Relaxed crystal structures

Ni3Si (I4/mmm), relaxed in r2SCAN:
{"group": "I4/mmm", "cell": {"a": 3.545, "c": 6.648}, "sites": [["Si", "2a", 0, 0, 0], ["Ni", "2b", 0, 0, 0.5], ["Ni", "4d", 0, 0.5, 0.25]]}
